Relaxed point defects in Sr3Sc2Zn2As2O5 (I4/mmm)

Each is one defect in a periodic cell, named by the atoms that it adds and removes. Nearby atoms may have rearranged, and its site needn't be the most stable one. Unless it was free, the lattice is the bulk crystal's, which may come from another functional.

As in place of one Sr atom (As19O45Sc18Sr26Zn18, charge -4, atomic moments summing to 0.5 μB), relaxed in r2SCAN:
126
Lattice="12.3471 0 0 0 12.3471 0 6.1735 6.1735 13.6339" pbc="T T T"
O 8.672 3.928 0.025
Sr 10.195 6.17 0.049
O 8.681 8.449 0.007
O 3.85 8.735 0.048
Sr 5.948 10.235 0.02
Sr 5.993 2.121 0.069
O 3.85 3.568 0.058
Sr 1.915 6.216 0.07
Sc 4.04 4.079 1.928
Sc 4.044 8.282 1.935
Sc 8.284 8.303 1.926
Sc 8.245 12.357 1.942
Sc 12.329 12.353 1.943
O 6.152 4.106 1.961
Sc 8.264 4.091 1.954
Sc 12.323 4.108 1.974
O 8.245 6.202 1.964
O 6.168 8.287 1.992
Sc 12.321 8.26 1.977
Sc 4.079 12.36 2.003
O 12.311 2.057 2.201
O 4.039 6.184 2.154
O 12.338 6.182 2.187
O 12.32 10.309 2.225
O 2.028 12.364 2.232
O 6.172 12.361 2.158
O 8.228 2.052 2.272
O 2.009 4.121 2.317
O 2.013 8.237 2.313
O 8.241 10.328 2.303
O 10.293 12.371 2.269
O 4.118 2.039 2.408
O 10.301 4.133 2.358
O 10.304 8.238 2.375
O 4.115 10.33 2.385
Sr 6.126 6.211 3.516
Sr 2.016 2.059 3.748
Sr 6.174 2.067 3.73
Sr 2.034 6.177 3.739
Sr 10.289 6.183 3.741
Sr 2.023 10.31 3.738
Sr 6.176 10.321 3.713
Sr 10.27 2.068 3.779
Sr 10.29 10.327 3.755
As 8.07 4.277 5.035
As 8.165 8.227 5.177
As 4.09 4.144 5.265
As 12.299 4.104 5.338
As 4.132 8.214 5.258
As 12.354 8.231 5.3
As 4.086 12.356 5.339
As 8.218 12.417 5.317
As 12.34 12.365 5.323
Zn 6.194 4.12 6.694
Zn 8.238 6.161 6.686
Zn 10.238 8.204 6.742
Zn 8.241 10.26 6.726
Zn 10.133 3.979 6.805
Zn 14.389 4.096 6.817
Zn 4.128 6.17 6.79
Zn 12.328 6.158 6.814
Zn 6.183 8.211 6.764
Zn 14.412 8.242 6.814
Zn 4.085 10.274 6.813
Zn 10.28 12.327 6.834
Zn 6.179 12.374 6.801
Zn 4.111 14.435 6.826
Zn 8.399 14.577 6.834
Zn 12.338 10.312 6.861
Zn 14.322 12.353 6.924
Zn 12.324 14.406 6.911
As 10.273 6.13 8.266
As 6.223 6.157 8.29
As 14.401 6.173 8.313
As 10.259 10.204 8.253
As 6.188 10.273 8.277
As 14.397 10.276 8.342
As 6.235 14.436 8.268
As 14.432 14.409 8.353
As 10.497 14.127 8.569
Sr 16.482 8.234 9.846
Sr 8.208 12.309 9.81
Sr 8.342 16.367 9.847
Sr 16.486 16.45 9.827
Sr 8.301 8.272 9.868
As 11.608 12.237 9.901
Sr 16.414 12.343 9.921
Sr 12.342 8.315 9.979
Sr 12.353 16.395 9.974
O 16.504 6.153 11.315
O 10.289 8.237 11.321
O 14.468 8.219 11.305
O 16.503 10.248 11.26
O 8.268 10.358 11.348
O 6.15 12.341 11.34
O 16.509 14.449 11.264
O 14.464 16.474 11.318
O 8.25 6.165 11.414
O 12.369 6.174 11.407
O 6.246 8.232 11.395
O 8.276 14.297 11.358
O 6.26 16.449 11.398
O 10.303 16.454 11.362
Sc 6.193 6.169 11.574
Sc 10.306 6.181 11.624
Sc 14.426 6.18 11.619
Sc 6.178 10.302 11.62
Sc 6.185 14.382 11.609
Sc 14.435 10.276 11.729
Sc 14.435 14.41 11.714
Sc 10.333 10.432 11.805
O 14.607 12.346 11.839
Sc 10.341 14.224 11.792
O 12.396 14.552 12.016
O 12.402 10.101 12.055
O 10.218 12.336 12.643
Sr 8.196 16.499 13.426
Sr 8.177 8.188 13.469
Sr 12.518 12.33 13.524
Sr 16.471 16.537 13.499
O 10.249 6.184 13.632
O 14.629 6.185 13.599
O 18.471 6.169 13.581
Sr 16.47 8.188 13.615
O 18.507 10.284 13.612
O 6.183 14.413 13.61

As in place of one Sc atom (As19O45Sc17Sr27Zn18, charge +2), loosely relaxed in r2SCAN:
126
Lattice="12.3471 0 0 0 12.3471 0 6.1735 6.1735 13.6339" pbc="T T T"
O 3.979 0.01 0.019
O 4.01 4.015 0.009
O 8.336 4.01 0.011
O 12.343 3.984 0.02
O 4.016 8.329 0.009
O 8.329 8.339 0.01
O 12.343 8.367 0.019
O 8.36 12.35 0.02
O 12.357 12.34 0.116
As 12.351 12.346 1.871
Sc 4.089 4.089 1.986
Sc 8.257 4.089 1.987
Sc 12.347 4.127 1.972
Sc 12.346 8.223 1.971
Sc 4.09 8.256 1.986
Sc 8.256 8.256 1.986
Sc 4.125 12.348 1.971
Sc 8.221 12.346 1.972
O 12.346 6.174 2.126
O 6.173 12.349 2.127
O 10.541 12.348 2.146
O 12.346 1.808 2.15
O 6.173 4.085 2.164
O 4.086 6.173 2.166
O 8.261 6.173 2.165
O 6.173 8.259 2.168
O 12.348 10.538 2.156
O 1.811 12.347 2.159
O 4.054 2.022 2.292
O 8.296 2.021 2.29
O 2.02 4.053 2.29
O 10.325 4.051 2.29
O 2.021 8.295 2.288
O 10.324 8.295 2.291
O 4.053 10.325 2.286
O 8.295 10.326 2.292
Sr 6.174 2.06 3.723
Sr 2.059 6.175 3.721
Sr 6.171 6.172 3.683
Sr 10.287 6.173 3.721
Sr 6.172 10.287 3.721
Sr 2.04 2.038 3.79
Sr 10.305 2.038 3.791
Sr 2.036 10.31 3.79
Sr 10.312 10.31 3.789
As 4.118 4.118 5.295
As 8.226 4.119 5.298
As 12.349 4.107 5.294
As 4.117 8.228 5.297
As 8.227 8.227 5.296
As 12.345 8.238 5.295
As 4.108 12.349 5.295
As 8.238 12.344 5.295
As 12.347 12.352 5.347
Zn 6.172 4.123 6.814
Zn 10.288 4.116 6.818
Zn 14.406 4.118 6.818
Zn 4.124 6.173 6.813
Zn 8.226 6.171 6.815
Zn 12.35 6.173 6.813
Zn 6.17 8.225 6.815
Zn 10.286 8.23 6.819
Zn 14.404 8.232 6.819
Zn 4.116 10.288 6.818
Zn 8.23 10.286 6.82
Zn 6.172 12.348 6.813
Zn 4.119 14.406 6.817
Zn 8.231 14.404 6.818
Zn 12.347 10.286 6.853
Zn 10.285 12.347 6.854
Zn 14.409 12.346 6.854
Zn 12.346 14.41 6.856
As 6.174 6.172 8.34
As 10.297 6.172 8.329
As 14.402 6.174 8.33
As 6.172 10.296 8.33
As 6.174 14.401 8.33
As 10.289 10.289 8.359
As 14.404 10.289 8.361
As 10.289 14.404 8.362
As 14.405 14.404 8.354
Sr 8.223 8.223 9.895
Sr 12.347 8.215 9.911
Sr 16.472 8.223 9.898
Sr 8.216 12.345 9.91
Sr 12.348 12.347 9.95
Sr 16.478 12.347 9.909
Sr 8.224 16.471 9.899
Sr 12.349 16.478 9.909
Sr 16.47 16.47 9.898
O 8.213 6.174 11.41
O 16.482 6.172 11.415
O 6.174 8.211 11.415
O 10.29 8.224 11.406
O 14.402 8.223 11.406
O 8.224 10.291 11.409
O 16.47 10.293 11.406
O 8.224 14.402 11.409
O 16.47 14.402 11.409
O 6.173 16.481 11.411
O 10.293 16.47 11.413
O 14.401 16.47 11.409
O 12.347 6.174 11.519
O 12.348 10.283 11.511
O 6.172 12.347 11.518
O 10.282 12.346 11.507
O 14.41 12.346 11.511
O 12.348 14.412 11.507
Sc 6.174 6.173 11.683
Sc 10.269 6.174 11.67
Sc 14.426 6.174 11.671
Sc 6.174 10.268 11.671
Sc 10.275 10.273 11.658
Sc 14.421 10.273 11.659
Sc 6.174 14.426 11.671
Sc 10.275 14.419 11.658
Sc 14.421 14.419 11.659
Sr 12.35 8.265 13.535
Sr 8.275 12.344 13.539
Sr 16.429 12.342 13.536
Sr 12.351 16.416 13.54
Sr 8.28 8.276 13.602
Sr 16.416 8.278 13.61
Sr 12.349 12.342 13.606
Sr 8.28 16.415 13.594
Sr 16.416 16.414 13.602

Sr in place of one O atom (As18O44Sc18Sr28Zn18, charge +2), loosely relaxed in r2SCAN:
126
Lattice="12.3471 0 0 0 12.3471 0 6.1735 6.1735 13.6339" pbc="T T T"
O 3.865 0.049 -0.001
Sr 10.654 0.658 0
Sr 6.272 2.134 0.008
O 4.396 4.003 0
O 8.027 4.413 0
O 12.26 4.549 -0.001
O 0.108 8.131 -0.001
O 4.194 8.233 -0.001
O 8.075 8.208 0
Sr 10.072 9.88 0.001
Sr 2.234 10.201 0.002
Sr 6.163 10.262 0.003
O 8.417 11.944 0.002
O 12.183 2.007 1.747
O 8.307 2.065 1.953
Sc 4.135 4.07 1.96
Sc 12.389 4.179 1.975
Sc 4.139 8.208 1.984
Sc 8.153 8.185 2.023
O 10.287 8.203 2.006
Sc 12.411 8.231 2.015
Sc 8.227 12.261 1.973
Sc 4.111 12.363 1.96
Sc 8.128 4.222 2.053
O 6.19 12.335 2.087
O 2.057 4.044 2.167
O 10.267 4.224 2.21
O 4.119 6.135 2.161
O 2.099 8.208 2.209
O 4.114 10.292 2.163
Sc 12.46 12.207 2.173
O 4.151 2.04 2.338
O 6.145 8.218 2.323
O 8.208 10.229 2.314
O 10.321 12.222 2.278
O 6.162 4.084 2.372
O 8.174 6.196 2.427
O 12.396 6.191 2.353
O 12.417 10.229 2.44
O 2.078 12.383 2.387
Sr 10.275 2.057 3.598
Sr 6.185 2.019 3.743
Sr 2.105 6.154 3.744
Sr 6.151 10.281 3.746
Sr 2.143 2.071 3.797
Sr 6.115 6.169 3.822
Sr 10.3 6.187 3.758
Sr 2.149 10.238 3.803
Sr 10.273 10.224 3.763
As 8.235 4.086 5.292
As 12.365 4.077 5.253
As 4.121 8.215 5.337
As 8.233 8.216 5.312
As 12.369 8.208 5.298
As 4.15 12.314 5.339
As 8.227 12.335 5.264
As 12.366 12.354 5.271
As 4.123 4.119 5.352
Zn 6.192 4.094 6.847
Zn 10.307 4.091 6.765
Zn 14.403 4.103 6.834
Zn 8.241 6.16 6.814
Zn 12.371 6.155 6.79
Zn 6.178 8.223 6.846
Zn 10.307 8.213 6.798
Zn 14.416 8.209 6.848
Zn 8.231 10.273 6.801
Zn 12.365 10.266 6.794
Zn 6.198 12.329 6.847
Zn 10.296 12.34 6.752
Zn 14.414 12.334 6.826
Zn 4.135 14.386 6.832
Zn 8.243 14.38 6.788
Zn 12.355 14.395 6.789
Zn 4.123 6.172 6.883
Zn 4.136 10.264 6.875
As 10.325 6.147 8.297
As 10.293 10.288 8.286
As 14.41 10.26 8.348
As 6.194 14.383 8.339
As 10.296 14.384 8.296
As 14.409 14.393 8.323
As 6.191 6.186 8.368
As 14.401 6.167 8.369
As 6.194 10.25 8.382
Sr 8.319 8.245 9.831
Sr 12.288 12.344 9.811
Sr 8.325 16.413 9.828
Sr 12.357 8.193 9.893
Sr 8.279 12.328 9.887
Sr 16.474 12.362 9.875
Sr 16.446 16.398 9.871
Sr 12.324 16.456 9.888
Sr 16.447 8.23 10.039
O 8.251 6.214 11.245
O 14.346 12.371 11.21
O 6.243 16.404 11.187
O 10.321 8.215 11.294
O 12.335 10.26 11.26
O 6.223 12.366 11.281
O 12.319 14.393 11.31
O 14.38 16.405 11.321
O 16.495 6.046 11.359
O 16.441 10.401 11.422
O 8.273 14.382 11.422
Sc 6.285 6.035 11.459
O 12.364 6.164 11.547
O 8.23 10.216 11.467
O 10.289 12.309 11.473
O 10.285 16.466 11.469
Sc 14.301 10.396 11.581
Sc 6.239 14.407 11.616
Sc 10.312 14.383 11.648
Sc 14.327 14.361 11.61
O 16.461 14.379 11.627
Sc 14.401 6.088 11.666
Sc 10.285 6.19 11.673
O 14.484 8.239 11.682
Sc 10.308 10.244 11.674
Sc 6.215 10.353 11.656
O 6.007 8.18 11.89
Sr 8.11 8.137 13.628
Sr 16.306 9.452 13.63
Sr 8.211 12.441 13.631
Sr 12.229 12.356 13.632
Sr 16.616 12.669 13.627

Sr in place of one O atom (As18O44Sc18Sr28Zn18, charge +3, atomic moments summing to 0.4 μB), loosely relaxed in r2SCAN:
126
Lattice="12.3471 0 0 0 12.3471 0 6.1735 6.1735 13.6339" pbc="T T T"
Sr 10.883 0.484 0
Sr 6.274 2.149 0.006
Sr 10.106 3.118 0.001
O 4.323 3.973 0
O 8.055 4.399 0
O 12.25 4.473 -0.001
Sr 6.033 6.165 0
Sr 2.008 6.267 0
O 0.08 8.17 -0.001
O 4.164 8.245 0
O 8.081 8.186 0
Sr 10.008 9.798 0.001
Sr 6.165 10.247 0.001
O 8.563 11.989 0.001
O 12.182 1.951 1.708
Sc 8.252 12.28 1.949
Sc 4.099 12.371 1.946
O 8.276 2.072 1.972
Sc 4.127 4.073 1.964
Sc 8.133 4.229 2.039
Sc 12.376 4.155 1.972
Sc 4.127 8.208 1.982
Sc 8.145 8.17 2.026
O 10.281 8.2 2.032
Sc 12.4 8.249 2.012
O 6.192 12.332 2.007
O 4.1 6.137 2.149
O 2.046 4.012 2.166
O 10.265 4.194 2.194
O 2.086 8.215 2.217
O 4.102 10.297 2.151
O 4.16 2.042 2.341
O 6.156 4.102 2.336
O 12.394 6.182 2.289
O 6.138 8.215 2.307
O 8.212 10.232 2.267
O 10.329 12.257 2.33
O 8.18 6.192 2.441
O 12.411 10.283 2.362
Sc 12.462 12.281 2.437
O 2.086 12.402 2.471
Sr 10.22 2.085 3.632
Sr 6.196 2.022 3.715
Sr 2.091 6.153 3.728
Sr 10.305 6.185 3.745
Sr 6.153 10.293 3.712
Sr 6.108 6.167 3.815
Sr 2.168 10.224 3.803
Sr 10.246 10.212 3.753
Sr 2.209 2.102 3.861
As 12.362 4.081 5.235
As 8.226 4.095 5.304
As 4.126 8.211 5.342
As 8.227 8.22 5.315
As 12.369 8.215 5.267
As 4.17 12.316 5.346
As 8.212 12.336 5.266
As 12.367 12.364 5.281
As 4.136 4.132 5.363
Zn 10.275 12.347 6.745
Zn 10.311 4.094 6.763
Zn 14.4 4.109 6.832
Zn 8.264 6.166 6.813
Zn 12.375 6.158 6.773
Zn 10.319 8.218 6.786
Zn 14.41 8.212 6.838
Zn 6.18 8.253 6.839
Zn 8.231 10.28 6.803
Zn 12.373 10.251 6.784
Zn 14.437 12.338 6.824
Zn 4.145 14.39 6.845
Zn 8.238 14.382 6.797
Zn 12.356 14.422 6.795
Zn 6.196 4.081 6.853
Zn 4.107 6.177 6.889
Zn 4.142 10.267 6.876
Zn 6.199 12.332 6.863
As 10.345 6.148 8.288
As 10.313 10.301 8.272
As 14.402 10.267 8.335
As 10.302 14.383 8.292
As 14.401 14.394 8.32
As 6.196 6.197 8.356
As 14.39 6.168 8.366
As 6.193 10.255 8.401
As 6.196 14.39 8.366
Sr 8.384 8.276 9.771
Sr 12.283 12.341 9.82
Sr 8.343 16.399 9.827
Sr 12.372 8.195 9.922
Sr 8.266 12.327 9.905
Sr 16.479 12.358 9.89
Sr 16.421 16.387 9.881
Sr 12.328 16.468 9.921
Sr 16.395 8.257 10.004
Sc 6.29 6.109 11.196
O 8.26 6.23 11.164
O 14.354 12.366 11.195
O 16.504 6.082 11.308
O 10.332 8.217 11.293
O 12.33 10.277 11.297
O 6.221 12.356 11.344
O 12.313 14.39 11.327
O 6.239 16.456 11.269
O 16.439 10.366 11.44
O 8.26 14.389 11.415
O 14.385 16.406 11.366
O 8.221 10.185 11.47
O 10.272 12.311 11.486
O 10.274 16.471 11.482
O 12.367 6.157 11.625
Sc 14.307 10.402 11.595
Sc 14.32 14.345 11.608
Sc 6.227 14.423 11.62
O 16.456 14.375 11.603
Sc 14.426 6.106 11.688
Sc 10.275 6.198 11.686
O 14.451 8.246 11.66
Sc 10.302 10.247 11.671
Sc 6.203 10.329 11.66
Sc 10.302 14.382 11.651
O 6.01 8.124 11.924
O 9.916 6.237 13.632
Sr 8.159 8.248 13.628
Sr 16.651 12.59 13.632
Sr 8.412 16.364 13.631

Sr in place of one As atom (As17O45Sc18Sr28Zn18, charge +1), loosely relaxed in r2SCAN:
126
Lattice="12.3471 0 0 0 12.3471 0 6.1735 6.1735 13.6339" pbc="T T T"
O 8.589 0.065 0.022
Sr 6.146 2.057 0.038
O 12.281 3.766 0.021
Sr 2.07 6.141 0.029
Sr 10.294 6.198 0.038
O 0.058 8.591 0.022
Sr 6.204 10.282 0.03
O 3.765 12.286 0.021
Sc 12.349 12.349 1.826
Sc 8.202 4.145 1.934
Sc 4.157 4.156 1.925
Sc 4.147 8.201 1.934
Sc 8.187 8.186 1.919
Sc 12.337 4.041 1.969
O 12.348 6.176 2.003
Sc 12.36 8.311 1.969
Sc 4.041 12.336 1.968
O 6.177 12.349 2.004
Sc 8.311 12.359 1.969
O 4.133 2.064 2.119
O 2.064 4.13 2.118
O 10.281 8.214 2.117
O 8.217 10.281 2.115
O 8.207 2.069 2.214
O 10.279 4.148 2.214
O 2.069 8.208 2.213
O 4.147 10.279 2.213
O 6.176 4.105 2.27
O 4.104 6.176 2.272
O 8.241 6.17 2.272
O 6.171 8.241 2.274
O 12.345 1.977 2.564
O 12.346 10.372 2.576
O 1.978 12.345 2.562
O 10.372 12.346 2.577
Sr 6.169 2.043 3.705
Sr 2.208 2.209 3.719
Sr 10.136 2.22 3.711
Sr 2.041 6.169 3.702
Sr 6.173 6.173 3.748
Sr 10.304 6.181 3.706
Sr 2.22 10.137 3.712
Sr 10.124 10.124 3.713
Sr 6.181 10.305 3.703
Sr 12.319 12.317 4.524
As 4.129 4.129 5.349
As 8.226 4.12 5.334
As 12.376 4.109 5.303
As 4.118 8.227 5.333
As 12.314 8.252 5.308
As 8.252 12.314 5.308
As 4.11 12.377 5.303
As 8.222 8.221 5.35
Zn 6.186 4.103 6.842
Zn 10.338 4.071 6.813
Zn 4.103 6.187 6.841
Zn 8.244 6.159 6.839
Zn 12.349 6.176 6.801
Zn 6.158 8.244 6.839
Zn 14.357 8.281 6.816
Zn 4.071 10.339 6.813
Zn 6.178 12.349 6.8
Zn 14.361 12.595 6.839
Zn 8.281 14.358 6.816
Zn 12.593 14.358 6.838
Zn 14.41 4.15 6.883
Zn 10.282 8.197 6.889
Zn 8.197 10.282 6.889
Zn 12.096 10.333 6.87
Zn 10.334 12.097 6.87
Zn 4.149 14.41 6.884
As 14.311 10.389 8.236
As 10.387 14.313 8.24
As 6.174 6.173 8.33
As 10.316 6.121 8.358
As 14.38 6.225 8.356
As 6.12 10.317 8.357
As 6.225 14.379 8.357
As 10.141 10.141 8.54
As 14.542 14.544 8.518
Sr 16.444 8.251 9.821
Sr 12.347 12.346 9.788
Sr 8.251 16.443 9.823
Sr 8.193 8.194 9.885
Sr 12.338 8.213 9.944
Sr 8.213 12.337 9.943
Sr 16.48 12.357 9.941
Sr 12.358 16.481 9.939
Sr 16.498 16.498 9.881
O 8.226 6.149 11.309
O 16.468 6.197 11.303
O 6.149 8.226 11.308
O 12.346 10.304 11.344
O 10.301 12.345 11.344
O 14.389 12.348 11.339
O 12.349 14.392 11.338
O 6.196 16.468 11.305
O 14.419 8.243 11.415
O 16.452 10.275 11.414
O 8.243 14.419 11.42
O 10.275 16.451 11.419
O 10.272 8.217 11.549
O 16.477 14.422 11.545
O 14.42 16.477 11.548
Sc 6.173 6.173 11.552
O 8.216 10.274 11.552
Sc 10.3 10.298 11.601
Sc 14.385 10.311 11.607
Sc 10.313 14.382 11.606
Sc 14.395 14.393 11.599
Sc 10.258 6.16 11.692
O 12.349 6.173 11.658
Sc 14.439 6.188 11.693
Sc 6.159 10.257 11.692
O 6.172 12.348 11.657
Sc 6.187 14.439 11.693
Sr 16.403 8.295 13.379
Sr 12.351 12.34 13.432
Sr 8.304 16.392 13.381
Sr 8.336 8.335 13.463
Sr 16.361 16.36 13.458
O 6.163 6.179 13.552
O 14.355 10.343 13.596
O 10.39 10.396 13.597
O 14.294 14.299 13.593
O 10.341 14.358 13.595

Sr in place of one As atom (As17O45Sc18Sr28Zn18, charge +3), loosely relaxed in r2SCAN:
126
Lattice="12.3471 0 0 0 12.3471 0 6.1735 6.1735 13.6339" pbc="T T T"
Sr 6.178 2.069 0.046
O 12.348 3.753 0.02
Sr 2.078 6.174 0.038
Sr 10.281 6.17 0.048
O 12.34 8.595 0.021
Sr 6.175 10.274 0.04
O 8.595 12.346 0.021
O 3.752 12.353 0.02
Sc 12.346 12.346 1.804
Sc 4.148 4.147 1.919
Sc 8.2 4.147 1.919
Sc 4.15 8.198 1.918
Sc 8.2 8.199 1.919
Sc 12.348 4.036 1.963
O 12.347 6.174 2.033
Sc 12.346 8.311 1.964
Sc 4.036 12.348 1.962
O 6.174 12.348 2.033
Sc 8.311 12.346 1.965
O 4.142 2.064 2.173
O 8.209 2.063 2.166
O 2.064 4.14 2.172
O 6.174 4.107 2.239
O 10.284 4.14 2.167
O 4.109 6.173 2.24
O 8.24 6.173 2.238
O 2.064 8.208 2.164
O 6.174 8.238 2.24
O 10.283 8.206 2.172
O 4.141 10.283 2.166
O 8.208 10.283 2.171
O 12.348 1.962 2.603
O 12.348 10.383 2.604
O 1.964 12.347 2.602
O 10.384 12.346 2.605
Sr 6.175 2.049 3.686
Sr 2.231 2.232 3.693
Sr 10.117 2.231 3.693
Sr 2.049 6.175 3.682
Sr 6.174 6.173 3.724
Sr 10.298 6.173 3.686
Sr 2.233 10.115 3.691
Sr 10.115 10.115 3.694
Sr 6.174 10.297 3.684
Sr 12.352 12.339 4.475
As 12.345 4.034 5.33
As 4.131 4.13 5.314
As 8.217 4.124 5.321
As 4.124 8.218 5.32
As 8.214 8.214 5.321
As 12.349 8.324 5.329
As 4.029 12.345 5.331
As 8.322 12.349 5.33
Zn 6.171 4.123 6.826
Zn 10.279 4.136 6.825
Zn 14.413 4.134 6.816
Zn 4.123 6.171 6.825
Zn 8.223 6.169 6.829
Zn 6.169 8.223 6.828
Zn 10.278 8.216 6.82
Zn 14.414 8.21 6.826
Zn 4.136 10.279 6.824
Zn 8.215 10.279 6.82
Zn 4.133 14.414 6.818
Zn 8.21 14.414 6.827
Zn 12.349 6.175 6.868
Zn 6.176 12.348 6.868
Zn 12.353 10.285 7.003
Zn 14.397 12.338 6.995
Zn 10.295 12.359 6.995
Zn 12.333 14.393 6.987
As 6.172 6.172 8.331
As 10.309 6.178 8.347
As 14.39 6.171 8.348
As 6.177 10.309 8.346
As 6.17 14.389 8.349
As 10.267 10.271 8.383
As 14.429 10.262 8.388
As 10.259 14.431 8.39
As 14.421 14.425 8.373
Sr 8.227 8.228 9.853
Sr 16.472 8.223 9.855
Sr 12.347 12.347 9.855
Sr 8.223 16.472 9.857
Sr 16.467 16.467 9.854
Sr 12.347 8.198 9.973
Sr 8.196 12.347 9.971
Sr 16.497 12.348 9.972
Sr 12.347 16.498 9.97
O 8.226 6.175 11.294
O 16.469 6.173 11.293
O 6.175 8.226 11.293
O 12.348 10.297 11.347
O 10.295 12.347 11.346
O 14.396 12.347 11.347
O 12.348 14.399 11.346
O 6.172 16.469 11.295
O 10.266 8.23 11.446
O 8.229 10.27 11.448
O 16.465 14.428 11.447
O 14.424 16.466 11.45
Sc 6.174 6.174 11.542
O 14.426 8.228 11.452
O 16.466 10.268 11.451
O 8.228 14.426 11.456
O 10.268 16.467 11.456
Sc 10.306 10.305 11.606
Sc 14.391 10.304 11.606
Sc 10.306 14.389 11.604
Sc 14.39 14.389 11.606
Sc 10.253 6.175 11.691
O 12.348 6.175 11.652
Sc 14.442 6.174 11.693
Sc 6.174 10.254 11.691
O 6.173 12.348 11.651
Sc 6.173 14.442 11.693
Sr 8.313 8.313 13.391
Sr 16.383 8.313 13.394
Sr 8.318 16.377 13.394
Sr 16.382 16.381 13.391
O 6.168 6.179 13.541
Sr 12.351 12.343 13.484
O 10.341 10.346 13.59
O 14.347 10.348 13.591
O 10.346 14.348 13.589
O 14.349 14.352 13.59

Sr in place of one As atom (As17O45Sc18Sr28Zn18, charge -1), loosely relaxed in r2SCAN:
126
Lattice="12.3471 0 0 0 12.3471 0 6.1735 6.1735 13.6339" pbc="T T T"
O 8.622 0.002 0
O 12.296 3.855 0.024
Sr 10.311 6.122 0.023
O 0 8.633 0.002
Sr 6.153 10.279 0.008
O 3.854 12.314 0.022
Sc 12.346 12.347 1.814
Sc 8.206 4.154 1.95
Sc 8.137 8.137 1.88
Sc 12.361 8.317 1.933
Sc 8.316 12.36 1.934
Sc 4.135 4.132 1.981
Sc 12.355 4.088 1.975
O 12.371 6.21 2.029
Sc 4.158 8.205 1.951
Sc 4.092 12.354 1.972
O 6.211 12.372 2.036
O 10.249 8.154 2.061
O 8.156 10.249 2.063
O 4.12 2.057 2.184
O 8.271 2.071 2.165
O 2.057 4.118 2.18
O 10.286 4.189 2.19
O 2.072 8.272 2.161
O 4.186 10.286 2.185
O 6.175 4.09 2.263
O 4.09 6.174 2.262
O 12.325 1.996 2.412
O 8.209 6.161 2.356
O 6.161 8.209 2.364
O 1.998 12.325 2.405
O 12.311 10.352 2.518
O 10.351 12.312 2.517
Sr 10.007 10.008 3.561
Sr 6.213 2.031 3.697
Sr 10.225 2.241 3.736
Sr 2.031 6.213 3.694
Sr 10.299 6.205 3.72
Sr 2.241 10.227 3.735
Sr 6.204 10.3 3.72
Sr 2.111 2.11 3.756
Sr 6.155 6.154 3.79
Sr 11.938 11.943 4.591
As 4.1 4.101 5.33
As 12.33 4.323 5.309
As 4.323 12.331 5.309
As 8.245 4.083 5.372
As 4.083 8.247 5.372
As 8.229 8.228 5.396
As 12.3 8.526 5.363
As 8.525 12.301 5.363
Zn 14.208 12.389 6.419
Zn 12.388 14.208 6.424
Zn 6.161 4.065 6.819
Zn 14.323 4.076 6.844
Zn 4.066 6.163 6.818
Zn 12.334 6.342 6.772
Zn 6.34 12.334 6.772
Zn 4.076 14.323 6.844
Zn 10.377 4.061 6.898
Zn 8.264 6.15 6.852
Zn 6.149 8.265 6.852
Zn 10.321 8.327 6.928
Zn 14.355 8.308 6.897
Zn 8.326 10.323 6.927
Zn 4.062 10.38 6.898
Zn 8.307 14.356 6.898
Zn 12.442 10.609 7.114
Zn 10.609 12.44 7.117
As 6.163 6.163 8.313
As 14.36 6.171 8.341
As 6.171 14.359 8.343
As 14.37 14.367 8.282
As 10.315 6.187 8.372
As 6.187 10.316 8.371
As 14.472 10.211 8.523
As 10.208 14.471 8.525
As 10.213 10.215 8.609
Sr 12.364 12.361 9.805
Sr 16.43 16.429 9.8
Sr 8.207 8.205 9.894
Sr 12.36 8.215 9.943
Sr 16.462 8.209 9.856
Sr 8.215 12.359 9.946
Sr 16.468 12.355 9.902
Sr 8.208 16.462 9.86
Sr 12.355 16.468 9.897
O 16.454 6.135 11.257
O 8.213 6.152 11.35
O 6.151 8.214 11.347
O 14.389 12.34 11.307
O 12.34 14.391 11.297
O 6.133 16.455 11.258
Sc 6.157 6.157 11.542
O 12.348 10.278 11.458
O 16.469 10.282 11.482
O 10.278 12.345 11.46
O 16.447 14.41 11.496
O 14.407 16.447 11.494
O 10.282 16.468 11.488
O 12.353 6.177 11.622
O 10.278 8.217 11.573
O 14.42 8.225 11.556
O 8.218 10.279 11.58
Sc 10.291 10.287 11.601
Sc 14.411 10.307 11.6
O 6.174 12.353 11.631
O 8.226 14.421 11.562
Sc 10.31 14.408 11.598
Sc 14.374 14.372 11.605
Sc 10.262 6.164 11.688
Sc 14.436 6.167 11.68
Sc 6.165 10.26 11.689
Sc 6.168 14.437 11.686
Sr 12.315 12.305 13.414
Sr 16.465 16.465 13.368
Sr 16.393 8.314 13.469
Sr 8.359 8.351 13.526
Sr 8.339 16.375 13.484
O 18.392 18.422 13.535
Sr 12.311 8.302 13.578
O 10.328 10.327 13.631
O 14.386 10.429 13.613
Sr 8.317 12.302 13.575
O 14.16 14.197 13.574
O 10.431 14.385 13.612
